Relaxed structures from a DFT study of interstitial H in amorphous InGaZnO4 (cooled at 270 K/ps)

They can include metastable forms and reference structures, such as a clean host or a free molecule. Learned potentials proposed many of the starting structures, and made any amorphous part.

A periodic cell (Ga24HIn24O96Zn24, charge +1), relaxed in HSE06:
169
Lattice="12.8965 0 0 0 12.8965 0 0 0 12.8965" pbc="T T T"
O 0.542 0.574 0.043
O 12.336 7.129 0.019
In 6.237 8.262 0.043
In 8.654 0.397 0.11
In 12.891 2.571 0.191
O 0.615 4.648 0.159
O 2.497 9.103 0.199
O 6.232 2.446 0.354
Zn 5.471 4.387 0.43
In 3.412 11.046 0.569
O 6.871 5.777 0.67
Ga 3.078 7.427 0.719
O 10.512 9.537 0.759
Zn 8.624 9.969 0.822
O 5.223 10.138 0.88
Ga 0.25 11.932 0.907
O 9.921 6.031 1.081
In 11.909 5.397 1.239
O 4.77 7.515 1.331
O 8.928 2.011 1.381
O 4.411 0.039 1.513
Zn 3.358 1.864 1.486
O 11.56 3.366 1.613
In 6.296 11.757 1.641
O 4.094 3.912 1.669
In 2.143 4.647 1.681
O 7.441 8.713 1.653
O 1.812 11.449 1.738
O 8.482 11.76 1.653
O 1.492 2.574 1.807
O 1.833 6.689 1.895
In 7.07 2.357 2.214
O 11.889 11.711 2.169
O 12.862 9.081 2.399
Ga 10.267 2.546 2.517
Zn 6.618 5.934 2.528
Ga 11.159 9.937 2.549
Zn 4.892 9.029 2.635
Zn 10.018 6.815 2.947
O 6.837 0.477 3.011
Zn 1.489 10.137 3.095
O 11.886 6.089 3.235
Zn 0.541 7.376 3.2
O 10.525 0.912 3.401
O 9.999 8.684 3.442
O 3.136 9.178 3.444
O 6.7 3.875 3.482
Zn 7.949 8.492 3.459
O 3.534 1.961 3.606
O 5.066 5.939 3.643
O 8.214 6.444 3.572
O 5.378 11.14 3.557
In 8.749 12.417 3.709
In 4.76 0.245 3.842
In 4.502 3.928 3.848
O 2.19 4.416 3.816
In 1.337 2.276 3.9
Ga 11.858 12.545 3.937
O 9.712 3.524 4.008
O 0.769 0.126 4.075
O 10.621 11.123 4.116
O 6.032 8.579 4.384
O 8.022 10.485 4.361
O 12.367 2.958 4.675
Zn 11.597 4.78 4.686
In 8.209 4.804 4.882
Ga 6.291 10.364 4.956
Ga 5.566 6.907 5.086
O 1.329 7.608 5.085
Ga 2.975 8.652 5.142
O 1.159 10.312 5.214
O 5.555 1.661 5.281
O 8.563 0.863 5.38
In 10.408 1.896 5.382
In 2.263 5.508 5.541
In 9.715 9.786 5.469
Ga 1.604 12.156 5.476
O 3.407 12.627 5.453
O 11.585 0.177 5.833
O 3.838 7.094 5.778
Zn 3.72 2.006 5.933
O 3.945 4.074 5.969
O 10.168 5.509 5.952
O 11.48 8.614 5.975
O 1.655 2.234 6.067
O 6.857 6.077 6.058
Ga 7.137 1.72 6.184
Ga 0.369 8.878 6.151
O 0.203 5.05 6.279
Ga 0.048 3.162 6.549
O 8.905 8.109 6.531
O 3.686 9.703 6.526
O 7.887 3.45 6.594
O 6.135 11.128 6.566
Ga 10.48 7.182 6.685
H 4.422 9.2 6.92
Zn 4.291 11.624 6.88
O 11.098 2.951 6.999
O 9.329 11.104 7.032
O 1.318 12.445 7.246
In 11.027 12.068 7.505
Zn 6.737 4.77 7.597
O 2.455 5.55 7.653
Zn 4.174 6.821 7.731
Ga 7.626 7.406 7.673
O 5.818 7.98 7.743
Zn 7.579 11.779 7.678
O 6.782 0.909 7.789
Zn 1.869 1.305 7.92
Ga 3.705 4.08 7.929
In 9.763 4.327 7.853
O 0.825 8.262 7.865
O 3.795 2.15 8.005
In 0.422 6.166 8.059
O 8.309 5.744 8.308
O 11.319 6.949 8.312
O 0.567 2.827 8.439
O 5.117 5.133 8.482
O 12.276 10.668 8.484
O 4.234 12.443 8.668
Ga 5.254 1.096 8.76
Ga 0.973 11.535 8.803
O 10.673 0.441 9.1
O 7.705 8.513 9.245
In 11.972 8.724 9.335
O 3.778 7.654 9.449
O 2.312 10.467 9.403
O 10.485 3.456 9.568
Ga 5.756 8.508 9.569
Zn 2.12 8.551 9.575
O 7.916 11.887 9.57
O 0.903 0.266 9.694
In 12.043 1.859 9.821
O 3.088 4.107 9.819
Ga 1.299 3.835 9.889
O 0.426 5.401 9.967
Ga 3.873 11.219 9.993
Ga 9.216 0.072 10.168
O 5.356 10.206 10.201
O 5.525 1.71 10.456
In 4.327 5.989 10.671
O 0.589 8.239 10.719
Ga 8.72 8.599 10.711
O 10.474 9.227 10.666
Zn 4.095 2.977 11.006
Zn 6.897 11.167 11.036
O 8.538 1.586 11.092
O 0.899 2.54 11.088
O 5.817 7.443 11.11
Ga 9.76 3.045 11.19
Zn 6.912 2.924 11.385
O 5.374 4.375 11.421
In 1.94 0.649 11.453
O 3.408 12.012 11.597
Zn 0.859 6.239 11.671
O 11.234 2.179 11.795
O 8.487 4.14 11.827
O 9.022 7.127 11.757
O 9.822 12.193 11.752
O 7.747 9.633 11.943
Zn 10.912 10.681 11.956
O 2.826 6.288 12.152
O 3.421 1.8 12.364
O 12.791 10.799 12.372
Zn 5.186 0.844 12.452
O 6.706 12.495 12.528
Ga 8.501 5.688 12.762
Zn 10.496 7.743 12.829
In 0.479 8.919 12.854

A periodic cell (Ga24HIn24O96Zn24, charge +1), relaxed in r2SCAN:
169
Lattice="12.8965 0 0 0 12.8965 0 0 0 12.8965" pbc="T T T"
O 0.558 0.578 0.041
O 12.314 7.12 0.022
In 6.255 8.233 0.044
In 8.674 0.403 0.095
O 0.613 4.663 0.123
In 0.449 8.924 0.068
O 2.504 9.1 0.124
In 12.895 2.576 0.181
O 6.236 2.438 0.337
Zn 5.485 4.386 0.412
In 3.404 11.042 0.556
O 6.851 5.823 0.651
Ga 3.091 7.439 0.684
O 10.534 9.542 0.739
Zn 8.647 9.98 0.797
O 5.218 10.121 0.858
Ga 0.251 11.939 0.899
O 9.905 6.023 1.089
In 11.91 5.402 1.244
O 8.938 2.037 1.354
O 4.765 7.519 1.356
O 4.407 0.028 1.492
Zn 3.364 1.867 1.469
O 11.589 3.37 1.637
O 4.115 3.916 1.649
In 2.164 4.676 1.635
O 7.453 8.751 1.649
In 6.315 11.727 1.625
O 8.512 11.762 1.638
O 1.801 11.425 1.742
O 1.509 2.597 1.768
O 1.823 6.73 1.869
In 7.073 2.352 2.206
O 11.883 11.709 2.159
O 12.858 9.076 2.36
Ga 10.271 2.55 2.51
Zn 6.584 5.935 2.518
Ga 11.143 9.944 2.542
Zn 4.862 9.054 2.635
Zn 10.003 6.817 2.939
O 6.834 0.461 3.002
Zn 1.438 10.18 3.149
O 11.882 6.113 3.244
Zn 0.542 7.384 3.202
O 10.527 0.916 3.393
O 9.995 8.685 3.427
O 6.706 3.895 3.459
Zn 7.933 8.493 3.45
O 3.123 9.251 3.491
O 5.369 11.114 3.54
O 3.524 1.962 3.572
O 5.041 5.943 3.648
O 8.191 6.46 3.556
In 8.752 12.415 3.706
In 4.743 0.233 3.812
In 4.513 3.912 3.844
O 2.183 4.434 3.783
In 1.324 2.305 3.868
Ga 11.863 12.541 3.93
O 0.765 0.181 4.025
O 9.706 3.529 3.997
O 10.598 11.134 4.111
O 6.004 8.57 4.379
O 8.003 10.472 4.352
O 12.354 2.976 4.676
Zn 11.603 4.795 4.676
In 8.21 4.805 4.876
Ga 6.277 10.347 4.957
Ga 5.58 6.897 5.096
O 1.311 7.647 5.071
Ga 2.985 8.609 5.147
O 0.854 10.449 5.107
O 5.545 1.689 5.249
O 8.558 0.86 5.381
In 10.407 1.907 5.379
Ga 1.559 12.192 5.448
O 3.385 12.628 5.422
In 2.263 5.498 5.531
In 9.697 9.773 5.462
O 11.607 0.188 5.82
O 3.845 7.1 5.79
Zn 3.709 1.991 5.922
O 10.169 5.492 5.944
O 1.661 2.238 6.049
O 3.938 4.073 5.966
O 11.456 8.599 5.95
O 6.858 6.037 6.055
Ga 0.335 8.942 6.115
Ga 7.126 1.726 6.171
O 0.207 5.06 6.268
Ga 0.054 3.165 6.549
O 8.895 8.081 6.517
O 7.889 3.44 6.607
O 3.254 9.824 6.553
O 6.07 11.09 6.572
Ga 10.483 7.167 6.671
Zn 4.238 11.599 6.859
O 11.111 2.931 7.026
O 9.285 11.106 7.021
O 1.332 12.458 7.235
H 2.878 9.546 7.402
In 11.003 12.069 7.478
Zn 6.738 4.757 7.609
O 2.474 5.576 7.653
Zn 4.176 6.864 7.734
Ga 7.657 7.388 7.705
Zn 7.533 11.77 7.661
O 6.762 0.876 7.759
O 5.859 7.896 7.778
O 0.823 8.318 7.831
Zn 1.881 1.309 7.913
Ga 3.71 4.086 7.923
In 9.785 4.328 7.87
O 3.793 2.15 7.994
In 0.446 6.208 8.043
O 8.312 5.725 8.339
O 11.315 6.934 8.306
O 0.589 2.829 8.429
O 5.12 5.136 8.493
O 12.265 10.677 8.463
O 4.2 12.441 8.64
Ga 5.243 1.082 8.744
Ga 0.973 11.524 8.777
O 10.647 0.452 9.073
O 7.743 8.562 9.23
In 11.981 8.73 9.315
O 2.344 10.415 9.297
O 3.769 7.681 9.454
O 10.521 3.472 9.6
Ga 5.79 8.515 9.557
O 7.883 11.884 9.55
O 0.884 0.244 9.688
In 12.042 1.847 9.811
O 3.092 4.109 9.817
Zn 2.139 8.53 9.785
Ga 1.295 3.852 9.883
O 0.435 5.428 9.959
Ga 3.876 11.206 9.966
Ga 9.193 0.067 10.139
O 5.366 10.206 10.194
O 5.522 1.686 10.445
In 4.353 5.97 10.637
Ga 8.736 8.622 10.711
O 10.493 9.233 10.67
O 0.558 8.238 10.761
Zn 4.098 2.965 10.989
Zn 6.892 11.171 11.035
O 8.529 1.59 11.071
O 0.893 2.542 11.073
O 5.843 7.431 11.09
Ga 9.767 3.043 11.209
In 1.947 0.649 11.433
Zn 6.915 2.906 11.363
O 5.401 4.35 11.403
O 3.394 11.992 11.564
Zn 0.85 6.253 11.673
O 9.813 12.175 11.716
O 11.219 2.135 11.819
O 8.479 4.135 11.833
O 9.014 7.133 11.752
O 7.75 9.644 11.94
Zn 10.942 10.696 11.933
O 2.841 6.267 12.14
Zn 5.193 0.835 12.447
O 3.433 1.797 12.357
O 12.815 10.804 12.354
O 6.711 12.494 12.516
Ga 8.496 5.689 12.759
Zn 10.486 7.746 12.821

A periodic cell (Ga24HIn24O96Zn24, charge +1), relaxed in r2SCAN:
169
Lattice="12.8965 0 0 0 12.8965 0 0 0 12.8965" pbc="T T T"
Zn 10.434 7.712 0.018
In 8.7 0.382 0.1
O 0.62 0.558 0.062
O 0.615 4.66 0.136
O 12.265 7.098 0.059
In 6.293 8.146 0.091
In 0.422 8.896 0.136
In 0.009 2.557 0.203
O 6.226 2.4 0.331
Zn 5.474 4.363 0.399
In 3.437 11.025 0.525
Ga 3.106 7.412 0.555
O 6.857 5.801 0.691
O 10.507 9.531 0.737
Zn 8.622 9.987 0.774
Ga 0.197 11.901 0.827
O 5.232 10.092 0.871
O 9.881 5.997 1.156
In 11.898 5.379 1.262
O 4.723 7.498 1.335
Zn 3.378 1.889 1.45
O 8.944 1.997 1.389
O 4.37 12.888 1.506
O 11.576 3.351 1.642
O 1.739 11.242 1.589
In 6.302 11.73 1.641
O 8.511 11.752 1.648
O 4.118 3.939 1.661
In 2.162 4.693 1.659
O 7.481 8.728 1.66
O 1.508 2.612 1.773
O 1.814 6.779 1.763
In 7.059 2.317 2.198
O 11.888 11.704 2.153
O 12.829 9.06 2.348
Ga 10.269 2.541 2.548
Ga 11.116 9.95 2.541
Zn 6.653 5.823 2.576
Zn 4.857 9.016 2.625
O 6.806 0.442 3.023
Zn 10.03 6.791 3.021
Zn 0.568 7.379 3.182
Zn 1.38 10.22 3.156
O 11.916 6.096 3.258
O 10.537 0.921 3.436
O 9.984 8.682 3.449
O 3.078 9.26 3.376
O 3.498 1.952 3.535
O 6.734 3.864 3.459
Zn 7.935 8.461 3.467
O 8.212 6.432 3.634
O 5.354 11.101 3.555
O 5.119 5.899 3.717
In 8.755 12.439 3.705
In 4.675 0.206 3.821
O 2.211 4.461 3.793
In 1.337 2.292 3.869
In 4.527 3.882 3.857
Ga 11.866 12.553 3.947
O 0.777 0.151 4.028
O 9.737 3.529 4.036
O 10.606 11.142 4.109
O 6.022 8.548 4.365
O 7.997 10.508 4.374
O 12.384 2.954 4.704
Zn 11.64 4.772 4.696
Ga 6.269 10.334 4.945
In 8.246 4.798 4.963
O 1.308 7.666 5.025
Ga 2.984 8.7 5.065
O 0.86 10.457 5.097
O 5.473 1.706 5.202
Ga 5.571 6.897 5.163
O 8.543 0.885 5.364
O 3.399 12.488 5.434
In 10.395 1.938 5.458
In 2.312 5.571 5.532
In 9.692 9.813 5.475
Ga 1.562 12.193 5.483
O 3.828 7.151 5.725
O 11.605 0.208 5.858
O 10.205 5.545 5.889
Zn 3.712 2.046 5.988
O 1.69 2.154 6.041
O 3.925 4.119 5.998
O 11.468 8.666 5.968
Ga 7.068 1.721 6.106
Ga 0.376 8.947 6.112
O 6.879 6.167 6.21
O 0.306 5.025 6.288
O 7.729 3.426 6.512
Ga 0.108 3.137 6.563
Ga 10.522 7.212 6.614
O 8.926 8.131 6.57
O 3.202 9.567 6.659
O 6.033 10.789 6.683
Zn 4.1 11.313 6.877
O 9.286 11.15 7.028
O 11.142 3.053 7.052
H 5.887 9.159 7.321
O 1.357 12.402 7.287
In 11.042 12.046 7.514
Ga 7.662 7.314 7.645
Zn 3.559 7.807 7.641
Zn 7.506 11.766 7.641
O 6.7 0.782 7.652
Zn 6.838 4.661 7.713
O 2.568 5.801 7.675
O 5.771 8.23 7.665
O 0.702 8.28 7.82
Zn 1.942 1.265 7.943
Ga 3.794 4.274 7.914
O 3.82 2.193 8.01
In 10.175 4.648 8.078
In 0.517 6.192 8.055
O 8.404 5.694 8.341
O 11.282 6.713 8.253
O 0.634 2.777 8.432
O 12.283 10.68 8.545
O 5.264 5.116 8.607
O 4.169 12.392 8.576
Ga 5.215 1.045 8.685
Ga 1.02 11.473 8.851
O 10.659 0.456 9.086
O 7.638 8.36 9.245
In 12.077 8.689 9.335
O 3.829 7.818 9.541
O 7.872 11.879 9.538
O 2.311 10.425 9.613
O 0.922 0.233 9.725
O 10.67 3.499 9.72
Ga 5.728 8.501 9.661
O 3.105 4.133 9.773
In 12.091 1.794 9.857
Ga 1.315 3.824 9.874
O 0.405 5.371 9.946
Ga 3.913 11.25 9.983
Ga 9.196 0.045 10.13
O 5.393 10.227 10.225
O 5.531 1.628 10.4
In 4.408 5.917 10.517
Zn 2.387 8.666 10.545
O 10.46 9.163 10.553
Ga 8.723 8.511 10.68
O 0.561 8.158 10.828
Zn 4.141 2.951 10.909
O 8.551 1.572 11.07
O 0.907 2.543 11.095
O 5.836 7.377 11.146
Zn 6.94 11.155 11.059
Ga 9.815 2.998 11.258
In 1.999 0.668 11.449
Zn 6.93 2.866 11.369
O 5.439 4.314 11.399
O 3.56 12.099 11.599
Zn 0.803 6.215 11.661
O 9.781 12.11 11.702
O 9.025 7.069 11.776
O 11.227 2.021 11.878
O 8.516 4.082 11.879
O 7.767 9.574 11.907
Zn 10.893 10.602 11.855
O 2.85 6.28 11.998
O 3.458 1.858 12.347
O 12.754 10.741 12.31
Zn 5.177 0.788 12.387
O 6.729 12.475 12.532
O 2.536 9.056 12.681
Ga 8.504 5.634 12.801

A periodic cell (Ga24HIn24O96Zn24, charge +1), relaxed in HSE06:
169
Lattice="12.8965 0 0 0 12.8965 0 0 0 12.8965" pbc="T T T"
Zn 10.444 7.705 0.012
In 8.681 0.37 0.109
O 0.608 0.56 0.065
O 12.279 7.093 0.058
In 6.281 8.155 0.089
In 0.415 8.894 0.12
In 0.007 2.555 0.205
O 0.611 4.649 0.155
O 6.221 2.414 0.34
Zn 5.467 4.369 0.402
Ga 3.093 7.407 0.542
In 3.439 11.03 0.526
O 6.867 5.786 0.691
O 10.495 9.525 0.742
Zn 8.608 9.974 0.793
Ga 0.204 11.902 0.84
O 5.227 10.111 0.888
O 9.887 6 1.142
In 11.886 5.367 1.249
O 4.711 7.511 1.306
O 8.932 1.97 1.401
O 4.368 0.006 1.519
Zn 3.372 1.892 1.455
O 11.551 3.343 1.616
O 1.757 11.265 1.593
O 4.091 3.949 1.654
In 2.139 4.679 1.681
O 7.471 8.698 1.656
O 8.483 11.746 1.655
In 6.283 11.752 1.652
O 1.496 2.605 1.798
O 1.827 6.755 1.757
In 7.055 2.313 2.198
O 11.909 11.692 2.173
O 12.836 9.055 2.332
Ga 10.265 2.527 2.544
Ga 11.123 9.944 2.539
Zn 6.683 5.811 2.578
Zn 4.856 9.005 2.623
O 6.811 0.451 3.023
Zn 10.039 6.787 3.019
Zn 1.391 10.208 3.14
O 11.921 6.078 3.236
Zn 0.571 7.368 3.164
O 10.536 0.912 3.436
O 6.711 3.849 3.45
O 9.986 8.681 3.443
O 3.087 9.257 3.387
Zn 7.942 8.458 3.465
O 3.513 1.97 3.559
O 8.227 6.414 3.642
O 5.369 11.124 3.565
O 5.137 5.909 3.707
In 8.75 12.436 3.705
In 4.674 0.21 3.838
In 4.506 3.918 3.832
O 2.223 4.47 3.806
In 1.346 2.278 3.887
O 9.731 3.51 4.032
Ga 11.859 12.548 3.959
O 0.764 0.154 4.059
O 10.601 11.138 4.104
O 6.031 8.554 4.359
O 8.008 10.511 4.384
O 12.396 2.952 4.701
Zn 11.641 4.766 4.696
Ga 6.279 10.336 4.941
In 8.252 4.788 4.963
O 1.307 7.659 5.019
Ga 2.976 8.696 5.071
O 0.868 10.438 5.095
O 5.476 1.642 5.236
Ga 5.575 6.904 5.153
O 8.551 0.884 5.36
O 3.391 12.451 5.415
In 10.397 1.933 5.451
In 2.317 5.571 5.542
In 9.698 9.821 5.478
Ga 1.564 12.167 5.486
O 3.833 7.149 5.713
O 11.579 0.203 5.87
O 10.2 5.553 5.865
Zn 3.73 2.083 5.984
O 1.696 2.178 6.047
O 3.939 4.132 5.997
O 11.458 8.659 5.955
Ga 7.076 1.707 6.113
Ga 0.362 8.931 6.095
O 6.879 6.186 6.207
O 0.317 5.028 6.295
O 7.699 3.429 6.485
Ga 0.103 3.147 6.56
Ga 10.515 7.209 6.607
O 8.932 8.142 6.575
O 3.206 9.557 6.658
O 6.045 10.782 6.678
Zn 4.112 11.31 6.872
O 11.131 3.079 7.021
O 9.304 11.146 7.033
H 5.896 9.171 7.326
O 1.362 12.4 7.286
In 11.037 12.054 7.531
Ga 7.67 7.322 7.641
Zn 3.592 7.811 7.634
O 6.721 0.79 7.675
Zn 6.837 4.679 7.699
O 2.564 5.804 7.668
O 5.781 8.249 7.675
Zn 7.516 11.762 7.655
O 0.661 8.275 7.811
Zn 1.938 1.273 7.928
Ga 3.793 4.28 7.916
O 3.827 2.193 8.007
In 10.187 4.659 8.077
In 0.517 6.196 8.053
O 11.281 6.691 8.233
O 8.417 5.694 8.313
O 0.613 2.771 8.433
O 5.261 5.11 8.613
O 12.286 10.698 8.555
O 4.194 12.386 8.584
Ga 5.22 1.048 8.684
Ga 1.026 11.485 8.853
O 10.671 0.451 9.106
O 7.637 8.343 9.255
In 12.08 8.711 9.334
O 3.84 7.817 9.539
O 2.313 10.432 9.612
O 7.896 11.875 9.553
O 0.938 0.24 9.729
O 10.655 3.487 9.698
Ga 5.731 8.507 9.669
O 3.095 4.128 9.761
In 12.094 1.799 9.865
Ga 1.311 3.817 9.866
O 0.411 5.368 9.932
Ga 3.911 11.254 9.989
Ga 9.207 0.049 10.15
O 5.387 10.228 10.236
O 5.529 1.638 10.398
In 4.41 5.925 10.512
Zn 2.386 8.665 10.542
O 10.46 9.165 10.543
Ga 8.726 8.508 10.682
O 0.55 8.171 10.818
Zn 4.136 2.957 10.908
O 8.556 1.569 11.084
O 0.907 2.545 11.095
Zn 6.944 11.153 11.063
Ga 9.813 2.996 11.242
O 5.828 7.387 11.154
Zn 6.928 2.879 11.376
O 5.418 4.327 11.403
In 1.987 0.667 11.461
O 3.533 12.089 11.605
Zn 0.798 6.211 11.653
O 9.784 12.123 11.725
O 9.037 7.065 11.766
O 11.241 2.048 11.859
O 8.525 4.086 11.87
O 7.769 9.566 11.909
Zn 10.882 10.6 11.866
O 2.839 6.312 11.963
O 3.448 1.851 12.341
O 12.742 10.739 12.337
Zn 5.178 0.806 12.388
O 6.72 12.479 12.542
O 2.517 9.057 12.696
Ga 8.505 5.637 12.79

A periodic cell (Ga24HIn24O96Zn24, charge +1), relaxed in r2SCAN:
169
Lattice="12.8965 0 0 0 12.8965 0 0 0 12.8965" pbc="T T T"
In 8.708 0.386 0.103
O 0.626 0.567 0.088
O 0.598 4.664 0.13
O 12.292 7.107 0.064
In 6.277 8.209 0.068
In 0.431 8.91 0.135
In 0.003 2.561 0.206
O 6.232 2.428 0.34
Zn 5.493 4.378 0.41
In 3.426 11.027 0.503
Ga 3.102 7.436 0.591
O 6.848 5.831 0.672
O 10.544 9.54 0.739
Zn 8.658 9.981 0.795
O 5.22 10.109 0.847
Ga 0.235 11.911 0.877
O 9.887 6.017 1.128
In 11.89 5.385 1.263
O 4.73 7.543 1.345
O 8.947 2.013 1.377
O 4.386 0.004 1.485
Zn 3.36 1.891 1.462
O 4.111 3.942 1.645
In 2.165 4.711 1.623
O 1.777 11.252 1.648
In 6.324 11.711 1.626
O 8.53 11.758 1.647
O 11.58 3.357 1.651
O 7.452 8.773 1.664
O 1.504 2.627 1.773
O 1.822 6.792 1.802
In 7.073 2.332 2.206
O 11.895 11.71 2.17
O 12.851 9.066 2.369
Ga 10.268 2.544 2.544
Zn 6.619 5.874 2.554
Zn 4.847 9.052 2.647
Ga 11.134 9.955 2.553
O 6.821 0.444 2.998
Zn 10.015 6.814 2.984
Zn 0.558 7.371 3.197
Zn 1.422 10.184 3.188
O 11.9 6.108 3.258
O 10.527 0.925 3.436
O 6.706 3.89 3.442
O 9.987 8.694 3.431
O 3.504 1.961 3.543
Zn 7.93 8.479 3.461
O 3.118 9.27 3.525
O 5.36 11.096 3.525
O 8.2 6.451 3.591
O 5.064 5.938 3.676
In 8.753 12.435 3.71
In 4.704 0.21 3.784
In 4.516 3.904 3.837
O 2.186 4.464 3.769
In 1.32 2.312 3.867
O 0.765 0.174 4.027
O 9.713 3.531 4.023
Ga 11.857 12.561 3.955
O 10.605 11.147 4.125
O 6.008 8.57 4.381
O 7.997 10.494 4.351
O 12.36 2.97 4.702
Zn 11.614 4.788 4.695
In 8.223 4.805 4.93
Ga 6.272 10.351 4.951
Ga 5.587 6.904 5.122
O 1.305 7.655 5.066
O 0.819 10.465 5.106
O 5.499 1.652 5.21
Ga 2.98 8.613 5.175
O 8.544 0.872 5.378
O 3.369 12.586 5.406
In 10.377 1.947 5.454
In 2.291 5.501 5.534
In 9.669 9.809 5.476
Ga 1.542 12.198 5.472
O 3.849 7.11 5.807
O 11.607 0.229 5.86
Zn 3.7 1.983 5.922
O 10.179 5.529 5.906
O 11.423 8.636 5.944
O 1.667 2.201 6.048
O 3.934 4.065 5.963
Ga 7.079 1.722 6.131
O 6.878 6.097 6.112
Ga 0.306 8.947 6.086
O 0.262 5.048 6.28
O 7.751 3.429 6.517
O 8.88 8.115 6.533
Ga 0.073 3.157 6.566
Ga 10.47 7.202 6.628
O 3.184 9.805 6.612
O 6.055 11.07 6.575
Zn 4.219 11.568 6.85
O 9.29 11.145 7.034
O 11.117 3.046 7.061
O 1.354 12.418 7.274
H 2.862 9.48 7.47
In 11.03 12.066 7.506
Zn 6.79 4.714 7.638
Zn 7.524 11.791 7.65
O 6.741 0.857 7.722
O 2.525 5.602 7.665
Ga 7.623 7.371 7.682
Zn 4.14 6.914 7.785
O 5.825 7.915 7.806
O 0.701 8.311 7.796
Zn 1.901 1.283 7.927
Ga 3.75 4.09 7.922
O 3.81 2.148 7.989
In 0.507 6.219 8.043
In 10.089 4.627 8.055
O 8.348 5.723 8.339
O 11.272 6.755 8.261
O 0.616 2.796 8.438
O 5.155 5.14 8.505
O 12.269 10.687 8.528
O 4.189 12.436 8.621
Ga 5.248 1.07 8.734
Ga 1 11.488 8.833
O 10.652 0.475 9.08
O 7.737 8.531 9.232
In 12.049 8.695 9.322
O 2.344 10.381 9.434
O 3.774 7.714 9.546
O 7.869 11.904 9.547
Ga 5.793 8.51 9.589
O 0.905 0.23 9.719
O 10.646 3.528 9.714
In 12.071 1.823 9.85
O 3.111 4.09 9.809
Ga 1.313 3.837 9.883
O 0.438 5.406 9.942
Ga 3.907 11.222 9.962
Ga 9.196 0.066 10.135
O 5.379 10.205 10.229
O 5.535 1.66 10.44
Zn 2.344 8.629 10.407
In 4.4 5.942 10.616
O 10.509 9.182 10.624
Ga 8.747 8.579 10.7
O 0.548 8.181 10.817
Zn 4.13 2.956 10.977
Zn 6.925 11.159 11.047
O 8.555 1.59 11.079
O 0.896 2.544 11.094
O 5.875 7.411 11.117
Ga 9.808 3.026 11.262
In 1.976 0.665 11.446
Zn 6.941 2.878 11.375
O 5.444 4.33 11.399
O 3.471 12.047 11.561
Zn 0.807 6.229 11.672
O 9.808 12.14 11.7
O 9.03 7.103 11.761
O 11.224 2.051 11.872
O 8.507 4.11 11.877
O 7.782 9.62 11.936
Zn 10.936 10.652 11.887
O 2.848 6.22 12.101
O 12.802 10.774 12.337
Zn 5.194 0.813 12.444
O 3.45 1.824 12.366
O 6.733 12.487 12.528
O 2.531 9.054 12.691
Ga 8.496 5.675 12.784
Zn 10.469 7.732 12.862
